Relaxed crystal structures

La4Ti5Si4O22 (C2/m), relaxed in r2SCAN+U:
{"group": "C2/m", "cell": {"a": 13.616, "b": 5.727, "c": 11.164, "beta": 100.71}, "sites": [["La", "4i", 0.1432, 0, 0.2585], ["La", "4i", 0.4298, 0, 0.2544], ["Ti", "2a", 0, 0, 0], ["Ti", "2b", 0, 0.5, 0], ["Ti", "2c", 0, 0, 0.5], ["Ti", "4e", 0.25, 0.25, 0], ["Si", "4i", 0.2038, 0, 0.7294], ["Si", "4i", 0.3608, 0, 0.544], ["O", "4i", 0.0901, 0, 0.6584], ["O", "4i", 0.1498, 0, 0.0214], ["O", "4i", 0.2806, 0, 0.6356], ["O", "4i", 0.3116, 0, 0.4031], ["O", "4i", 0.3592, 0, 0.0262], ["O", "8j", 0.0218, 0.2563, 0.1311], ["O", "8j", 0.0709, 0.2683, 0.4131], ["O", "8j", 0.2245, 0.2347, 0.8117]]}

LiFeTiO4 (Imma), relaxed in r2SCAN+U:
{"group": "Imma", "cell": {"a": 5.927, "b": 5.946, "c": 8.415}, "sites": [["Li", "4e", 0, 0.25, 0.619], ["Fe", "4a", 0, 0, 0], ["Ti", "4c", 0.25, 0.25, 0.25], ["O", "8h", 0, 0.0291, 0.2437], ["O", "8i", 0.2281, 0.25, 0.0182]]}

LiFeTiO4 (Imma), relaxed in r2SCANh:
{"group": "Imma", "cell": {"a": 5.899, "b": 5.918, "c": 8.371}, "sites": [["Li", "4e", 0, 0.25, 0.619], ["Fe", "4a", 0, 0, 0], ["Ti", "4c", 0.25, 0.25, 0.25], ["O", "8h", 0, 0.0291, 0.2437], ["O", "8i", 0.2277, 0.25, 0.0182]]}

MgMnTi2O6 (R3), relaxed in r2SCAN+U:
{"group": "R3", "cell": {"a": 5.108, "c": 14.042}, "sites": [["Mg", "3a", 0, 0, 0], ["Mn", "3a", 0, 0, 0.2847], ["Ti", "3a", 0, 0, 0.4978], ["Ti", "3a", 0, 0, 0.7901], ["O", "9b", 0.0157, 0.6499, 0.067], ["O", "9b", 0.0511, 0.3511, 0.5579]]}

Sr2TiO4 (I4/mmm), relaxed in r2SCAN+U:
{"group": "I4/mmm", "cell": {"a": 3.892, "c": 12.592}, "sites": [["Sr", "4e", 0, 0, 0.3545], ["Ti", "2a", 0, 0, 0], ["O", "4c", 0, 0.5, 0], ["O", "4e", 0, 0, 0.158]]}
